Relaxed structures: Cmcm Nb2B3(010) on P42/mnm MoO2(100)

5 cells of Nb2B3(010) on 4 of MoO2(100), with [20-1] along [01-2]; the film is strained by +4.7% and −1.6% in the plane and −0.6% along its normal. The learned potential PET-MAD placed the film on the substrate, for up to three pairs of terminations. DFT then relaxed up to 6 Å on each side of the interface, with the rest of the substrate held and the rest of the film rigid, and the same atoms of each slab alone.

The interface (60 B, 20 Mo, 40 Nb and 40 O atoms), relaxed in r2SCAN+rVV10:
160
Lattice="5.4114 4.912 0 -5.4114 4.912 0 0 0 44.8" pbc="T T F"
O -4.064 5.083 6.901
O -1.359 5.083 6.901
O 1.347 5.083 6.901
O 4.053 5.083 6.901
Mo -0.004 0.019 8.241
Mo -2.71 4.931 8.241
Mo -0.004 4.931 8.241
Mo 2.702 4.931 8.241
O -4.06 3.776 9.113
O -1.354 3.776 9.113
O 1.351 3.776 9.113
O 4.057 3.776 9.113
O 0.001 1.397 9.485
O -2.705 6.309 9.485
O 0.001 6.309 9.485
O 2.706 6.309 9.485
Mo -1.354 2.443 10.657
Mo 1.352 2.443 10.657
Mo -1.354 7.355 10.657
Mo 1.352 7.355 10.657
O -2.707 3.531 11.661
O -0.001 3.531 11.661
O 2.705 3.531 11.661
O -0.001 8.443 11.661
O -4.058 5.98 11.982
O -1.353 5.98 11.982
O 1.353 5.98 11.982
O 4.059 5.98 11.982
Mo 0 0 13.074
Mo -2.706 4.912 13.074
Mo 0 4.912 13.074
Mo 2.706 4.912 13.074
O -4.051 3.811 14.079
O -1.371 3.807 14.103
O 1.368 3.821 14.078
O 4.041 3.815 14.108
O 2.704 6.244 14.442
O -2.683 6.252 14.436
O -0.001 1.416 14.515
O -0.006 6.315 14.528
Mo 1.497 2.497 15.47
Mo -1.468 7.378 15.545
Mo 1.465 7.406 15.493
Mo -1.493 2.431 15.551
O 0.027 3.482 16.442
O -2.733 3.645 16.525
O -0.003 8.419 16.497
O 2.733 3.615 16.593
O 1.313 1.199 16.906
O 4.006 6.014 17.049
O 1.326 6.056 16.959
O -1.402 6.022 17.11
Mo 0.063 4.821 17.828
Mo -5.297 4.918 17.886
Mo 2.488 4.912 18.036
Mo -2.927 4.959 17.974
O -1.421 3.918 18.819
O 1.309 3.42 18.901
O 1.266 8.396 18.916
O 4.097 3.942 18.974
Nb 1.654 1.777 20.438
Nb -2.628 3.701 20.448
Nb -0.288 7.684 20.401
Nb 0.762 4.636 20.473
Nb 3.923 5.547 20.452
B -1.474 5.688 21.233
B -0.473 2.688 21.31
B 1.777 6.62 21.291
B 2.836 3.679 21.388
B -4.716 4.698 21.354
B -0.945 4.199 22.143
B -2.045 7.108 22.132
B 0.13 1.242 22.178
B 2.32 5.174 22.201
B 1.2 8.101 22.199
Nb -2.019 2.224 23.107
Nb 1.215 3.194 23.097
Nb 4.462 4.175 23.085
Nb -3.076 5.151 23.098
Nb 0.089 6.155 23.104
B 0.132 1.234 23.982
B -0.944 4.18 23.975
B 2.294 5.17 23.99
B -2.027 7.123 23.976
B 1.212 8.108 23.988
B -0.408 2.707 24.882
B 2.841 3.688 24.878
B -4.732 4.675 24.879
B -1.491 5.655 24.881
B 1.75 6.636 24.883
Nb 1.757 1.724 25.759
Nb -2.572 3.689 25.759
Nb 0.674 4.672 25.759
Nb 3.921 5.654 25.759
Nb -0.408 7.619 25.759
B -0.41 2.707 26.669
B 2.837 3.689 26.669
B -4.739 4.671 26.669
B -1.492 5.654 26.669
B 1.755 6.636 26.669
B 0.131 1.233 27.63
B -0.951 4.18 27.63
B 2.296 5.162 27.63
B -2.034 7.127 27.63
B 1.213 8.11 27.63
Nb -2.034 2.215 28.343
Nb 1.213 3.197 28.343
Nb 4.46 4.18 28.343
Nb -3.116 5.162 28.343
Nb 0.131 6.145 28.343
Nb 0.13 1.233 30.189
Nb -0.952 4.181 30.189
Nb 2.295 5.163 30.189
Nb -2.034 7.128 30.189
Nb 1.212 8.11 30.189
B -2.033 2.214 30.901
B 1.214 3.197 30.901
B 4.46 4.179 30.901
B -3.116 5.162 30.901
B 0.131 6.144 30.901
B 1.756 1.724 31.863
B -2.574 3.689 31.863
B 0.673 4.671 31.863
B 3.92 5.653 31.863
B -0.409 7.618 31.863
Nb -0.408 2.706 32.772
Nb 2.839 3.689 32.772
Nb -4.737 4.671 32.772
Nb -1.49 5.654 32.772
Nb 1.757 6.636 32.772
B 1.755 1.723 33.638
B -2.574 3.688 33.638
B 0.673 4.67 33.638
B 3.919 5.652 33.638
B -0.41 7.617 33.638
B -2.033 2.215 34.526
B 1.214 3.197 34.526
B 4.461 4.18 34.526
B -3.115 5.162 34.526
B 0.132 6.145 34.526
Nb 0.133 1.232 35.407
Nb -0.949 4.18 35.407
Nb 2.297 5.162 35.407
Nb -2.032 7.127 35.407
Nb 1.215 8.109 35.407
B -2.033 2.215 36.314
B 1.214 3.197 36.314
B 4.46 4.18 36.314
B -3.116 5.162 36.314
B 0.131 6.145 36.314
B 1.754 1.722 37.245
B -2.575 3.687 37.245
B 0.671 4.67 37.245
B 3.918 5.652 37.245
B -0.411 7.617 37.245
Nb -0.409 2.704 37.928
Nb 2.838 3.687 37.928
Nb -4.738 4.669 37.928
Nb -1.492 5.652 37.928
Nb 1.755 6.634 37.928

The strained slab of Cmcm Nb2B3(010) alone (60 B and 40 Nb atoms), relaxed in r2SCAN+rVV10:
100
Lattice="5.4114 4.912 0 -5.4114 4.912 0 0 0 30.72" pbc="T T F"
Nb 1.806 1.723 6.678
Nb -2.523 3.688 6.677
Nb 0.724 4.67 6.677
Nb 3.97 5.653 6.678
Nb -0.359 7.618 6.677
B -0.359 2.705 7.351
B 2.888 3.688 7.352
B -4.688 4.67 7.351
B -1.441 5.653 7.351
B 1.806 6.635 7.351
B 0.183 1.232 8.251
B -0.9 4.179 8.251
B 2.347 5.162 8.251
B -1.982 7.126 8.251
B 1.265 8.109 8.251
Nb -1.982 2.214 9.183
Nb 1.265 3.197 9.183
Nb 4.512 4.179 9.183
Nb -3.064 5.162 9.183
Nb 0.183 6.144 9.183
B 0.183 1.232 10.082
B -0.899 4.179 10.082
B 2.347 5.162 10.082
B -1.982 7.126 10.082
B 1.265 8.109 10.082
B -0.358 2.705 10.97
B 2.888 3.688 10.97
B -4.688 4.67 10.97
B -1.441 5.653 10.97
B 1.806 6.635 10.97
Nb 1.807 1.723 11.854
Nb -2.522 3.688 11.854
Nb 0.724 4.67 11.854
Nb 3.971 5.653 11.854
Nb -0.358 7.617 11.854
B -0.36 2.705 12.764
B 2.887 3.688 12.764
B -4.689 4.67 12.764
B -1.442 5.652 12.764
B 1.804 6.635 12.764
B 0.181 1.231 13.725
B -0.902 4.179 13.725
B 2.345 5.161 13.725
B -1.984 7.126 13.725
B 1.263 8.108 13.725
Nb -1.984 2.214 14.438
Nb 1.263 3.196 14.438
Nb 4.51 4.178 14.438
Nb -3.066 5.161 14.438
Nb 0.18 6.143 14.438
Nb 0.18 1.232 16.284
Nb -0.902 4.179 16.284
Nb 2.345 5.162 16.284
Nb -1.985 7.126 16.284
Nb 1.262 8.109 16.284
B -1.983 2.213 16.997
B 1.263 3.195 16.997
B 4.51 4.178 16.997
B -3.066 5.16 16.997
B 0.181 6.143 16.997
B 1.805 1.722 17.958
B -2.524 3.687 17.958
B 0.723 4.67 17.958
B 3.97 5.652 17.958
B -0.359 7.617 17.958
Nb -0.358 2.705 18.868
Nb 2.889 3.687 18.868
Nb -4.687 4.67 18.868
Nb -1.44 5.652 18.868
Nb 1.807 6.635 18.868
B 1.805 1.721 19.733
B -2.524 3.686 19.733
B 0.723 4.669 19.733
B 3.969 5.651 19.733
B -0.36 7.616 19.733
B -1.983 2.214 20.621
B 1.264 3.196 20.621
B 4.511 4.178 20.621
B -3.065 5.161 20.621
B 0.182 6.143 20.621
Nb 0.183 1.231 21.502
Nb -0.899 4.178 21.502
Nb 2.347 5.161 21.502
Nb -1.982 7.125 21.502
Nb 1.265 8.108 21.502
B -1.984 2.214 22.409
B 1.263 3.196 22.409
B 4.51 4.178 22.409
B -3.066 5.161 22.409
B 0.181 6.143 22.409
B 1.804 1.721 23.34
B -2.526 3.686 23.34
B 0.721 4.668 23.34
B 3.968 5.651 23.34
B -0.361 7.615 23.34
Nb -0.359 2.703 24.023
Nb 2.888 3.685 24.023
Nb -4.688 4.668 24.023
Nb -1.442 5.65 24.023
Nb 1.805 6.633 24.023
